Relaxed structures from a DFT study of CH3N adsorbed on Al/Sc-terminated Al3Sc(111)

They can include metastable forms and reference structures, such as a clean host or a free molecule. Learned potentials proposed many of the starting structures, and made any amorphous part.

A slab (Al48CH3NSc16), relaxed in rev-vdW-DF2 with the first 32 atoms held:
69
Lattice="11.5808 0 0 -5.7904 10.0292 0 0 0 22.5" pbc="T T F"
Sc 0 0 6
Al 2.895 0 6
Sc 5.79 0 6
Al 8.686 0 6
Al -1.448 2.507 6
Al 1.448 2.507 6
Al 4.343 2.507 6
Al 7.238 2.507 6
Sc -2.895 5.015 6
Al 0 5.015 6
Sc 2.895 5.015 6
Al 5.79 5.015 6
Al -4.343 7.522 6
Al -1.448 7.522 6
Al 1.448 7.522 6
Al 4.343 7.522 6
Al 1.448 0.836 8.364
Al 4.343 0.836 8.364
Al 7.238 0.836 8.364
Al 10.133 0.836 8.364
Sc 0 3.343 8.364
Al 2.895 3.343 8.364
Sc 5.79 3.343 8.364
Al 8.686 3.343 8.364
Al -1.448 5.85 8.364
Al 1.448 5.85 8.364
Al 4.343 5.85 8.364
Al 7.238 5.85 8.364
Sc -2.895 8.358 8.364
Al 0 8.358 8.364
Sc 2.895 8.358 8.364
Al 5.79 8.358 8.364
Sc 2.892 1.688 10.7
Sc 8.682 1.686 10.698
Al 4.356 4.17 10.749
Al -2.892 6.703 10.734
Al 2.883 6.71 10.736
Sc 5.787 6.679 10.739
Al -0.005 1.689 10.779
Al 5.787 1.723 10.762
Al -1.419 4.16 10.763
Al 1.404 4.157 10.773
Al 7.216 4.166 10.752
Sc -0.006 6.696 10.77
Al -4.325 9.171 10.811
Al -1.483 9.191 10.771
Al 1.466 9.191 10.761
Al 4.311 9.17 10.814
Sc 5.785 0.014 13.043
Sc -2.895 5.021 13.036
Sc 2.887 5.021 13.035
Al 2.928 0.038 13.172
Al 8.629 0.041 13.166
Al -1.437 2.548 13.25
Al 7.221 2.53 13.249
Al 5.783 4.956 13.167
Sc 5.784 10.015 13.151
Al 1.437 2.536 13.265
Al 4.355 2.538 13.252
Al -0.008 4.986 13.269
Al -4.302 7.487 13.312
Al 4.299 7.474 13.321
Al -1.5 7.553 13.27
Al 1.499 7.559 13.268
N 5.788 8.203 14.276
H 11.559 0.027 15.408
C 5.786 8.926 15.54
H -4.89 8.73 16.137
H 4.893 8.706 16.146

A slab (Al48CH3NSc16), relaxed in rev-vdW-DF2 with the first 32 atoms held:
69
Lattice="11.5808 0 0 -5.7904 10.0292 0 0 0 22.5" pbc="T T F"
Sc 0 0 6
Al 2.895 0 6
Sc 5.79 0 6
Al 8.686 0 6
Al -1.448 2.507 6
Al 1.448 2.507 6
Al 4.343 2.507 6
Al 7.238 2.507 6
Sc -2.895 5.015 6
Al 0 5.015 6
Sc 2.895 5.015 6
Al 5.79 5.015 6
Al -4.343 7.522 6
Al -1.448 7.522 6
Al 1.448 7.522 6
Al 4.343 7.522 6
Al 1.448 0.836 8.364
Al 4.343 0.836 8.364
Al 7.238 0.836 8.364
Al 10.133 0.836 8.364
Sc 0 3.343 8.364
Al 2.895 3.343 8.364
Sc 5.79 3.343 8.364
Al 8.686 3.343 8.364
Al -1.448 5.85 8.364
Al 1.448 5.85 8.364
Al 4.343 5.85 8.364
Al 7.238 5.85 8.364
Sc -2.895 8.358 8.364
Al 0 8.358 8.364
Sc 2.895 8.358 8.364
Al 5.79 8.358 8.364
Sc 2.9 1.667 10.699
Al -1.446 4.171 10.73
Sc -0.014 6.694 10.723
Sc 5.797 6.684 10.699
Al 1.455 9.196 10.73
Al 0.006 1.701 10.769
Al 5.786 1.716 10.771
Sc 8.689 1.669 10.777
Al 1.406 4.173 10.818
Al 4.352 4.173 10.774
Al 7.198 4.161 10.771
Al -2.902 6.717 10.757
Al 2.88 6.725 10.818
Al -4.309 9.174 10.753
Al -1.478 9.184 10.757
Al 4.32 9.174 10.769
Sc 5.795 -0.001 13.04
Sc -2.892 5.011 13.041
Sc -5.778 10.022 13.046
Al 1.469 2.436 13.19
Sc 2.889 5.019 13.15
Al -4.314 7.534 13.234
Al 4.415 7.539 13.19
Al -1.501 7.553 13.184
Al -2.89 9.998 13.234
Al -1.38 2.549 13.278
Al 4.379 2.504 13.257
Al 7.224 2.515 13.286
Al -0.049 5.019 13.279
Al 5.811 4.985 13.257
Al 1.419 7.562 13.279
Al 2.893 9.95 13.278
N 1.342 5.911 14.28
C 1.325 5.921 15.758
H 1.316 4.894 16.162
H 0.433 6.442 16.151
H 2.215 6.434 16.163

A slab (Al48CH3NSc16), relaxed in rev-vdW-DF2 with the first 32 atoms held:
69
Lattice="11.5808 0 0 -5.7904 10.0292 0 0 0 22.5" pbc="T T F"
Sc 0 0 6
Al 2.895 0 6
Sc 5.79 0 6
Al 8.686 0 6
Al -1.448 2.507 6
Al 1.448 2.507 6
Al 4.343 2.507 6
Al 7.238 2.507 6
Sc -2.895 5.015 6
Al 0 5.015 6
Sc 2.895 5.015 6
Al 5.79 5.015 6
Al -4.343 7.522 6
Al -1.448 7.522 6
Al 1.448 7.522 6
Al 4.343 7.522 6
Al 1.448 0.836 8.364
Al 4.343 0.836 8.364
Al 7.238 0.836 8.364
Al 10.133 0.836 8.364
Sc 0 3.343 8.364
Al 2.895 3.343 8.364
Sc 5.79 3.343 8.364
Al 8.686 3.343 8.364
Al -1.448 5.85 8.364
Al 1.448 5.85 8.364
Al 4.343 5.85 8.364
Al 7.238 5.85 8.364
Sc -2.895 8.358 8.364
Al 0 8.358 8.364
Sc 2.895 8.358 8.364
Al 5.79 8.358 8.364
Sc 2.882 1.679 10.738
Sc 8.693 1.67 10.698
Al 4.352 4.181 10.731
Sc 0.005 6.681 10.698
Al -4.34 9.184 10.731
Al -0.008 1.702 10.755
Al 5.775 1.71 10.812
Al -1.412 4.158 10.754
Al 1.418 4.171 10.755
Al 7.214 4.16 10.77
Al -2.891 6.716 10.77
Al 2.89 6.734 10.772
Sc 5.792 6.685 10.776
Al -1.488 9.188 10.812
Al 1.452 9.191 10.769
Al 4.299 9.174 10.772
Sc -2.882 5.007 13.045
Sc 2.899 5.019 13.038
Sc 5.789 10.024 13.038
Sc 5.777 0.008 13.147
Al -1.421 2.518 13.239
Al 1.392 2.54 13.174
Al 7.304 2.528 13.181
Al 0.004 4.986 13.239
Al -1.432 7.454 13.181
Al 4.322 2.562 13.302
Al 5.789 4.946 13.286
Al 1.479 7.521 13.255
Al 4.324 7.533 13.287
Al -4.284 7.557 13.286
Al -2.953 10.019 13.301
Al 2.912 10.003 13.255
N 4.206 0.914 14.268
H 0.017 10.021 15.406
C 4.828 0.556 15.535
H 5.093 1.439 16.136
H -1.595 9.912 16.135

A slab (Al48CH3NSc16), relaxed in rev-vdW-DF2 with the first 32 atoms held:
69
Lattice="11.5808 0 0 -5.7904 10.0292 0 0 0 22.5" pbc="T T F"
Sc 0 0 6
Al 2.895 0 6
Sc 5.79 0 6
Al 8.686 0 6
Al -1.448 2.507 6
Al 1.448 2.507 6
Al 4.343 2.507 6
Al 7.238 2.507 6
Sc -2.895 5.015 6
Al 0 5.015 6
Sc 2.895 5.015 6
Al 5.79 5.015 6
Al -4.343 7.522 6
Al -1.448 7.522 6
Al 1.448 7.522 6
Al 4.343 7.522 6
Al 1.448 0.836 8.364
Al 4.343 0.836 8.364
Al 7.238 0.836 8.364
Al 10.133 0.836 8.364
Sc 0 3.343 8.364
Al 2.895 3.343 8.364
Sc 5.79 3.343 8.364
Al 8.686 3.343 8.364
Al -1.448 5.85 8.364
Al 1.448 5.85 8.364
Al 4.343 5.85 8.364
Al 7.238 5.85 8.364
Sc -2.895 8.358 8.364
Al 0 8.358 8.364
Sc 2.895 8.358 8.364
Al 5.79 8.358 8.364
Sc 8.668 1.668 10.706
Al 4.362 4.186 10.744
Sc 5.801 6.697 10.729
Al -0.027 1.703 10.754
Sc 2.881 1.694 10.76
Al 5.786 1.7 10.755
Al -1.443 4.149 10.751
Al 1.407 4.162 10.753
Al 7.191 4.162 10.771
Al -2.886 6.716 10.777
Sc 0.007 6.669 10.762
Al 2.908 6.712 10.75
Al -4.319 9.196 10.774
Al -1.482 9.178 10.777
Al 1.464 9.183 10.752
Al 4.3 9.168 10.769
Sc 5.789 0.001 13.053
Al 4.45 2.521 13.134
Sc 2.856 4.996 13.105
Sc 8.666 5.007 13.053
Al 1.506 7.613 13.142
Sc 5.772 10.019 13.051
Al 10.083 2.486 13.218
Al -0.105 4.982 13.242
Al 2.892 10.012 13.242
Al 1.371 2.434 13.255
Al 7.223 2.513 13.252
Al 5.791 4.998 13.266
Al -4.336 7.536 13.286
Al -1.464 7.514 13.295
Al 4.333 7.535 13.278
Al -2.921 10.01 13.282
N 1.318 4.109 14.233
C 1.185 4.04 15.706
H 0.266 3.502 16.005
H 1.142 5.05 16.146
H 2.044 3.514 16.156
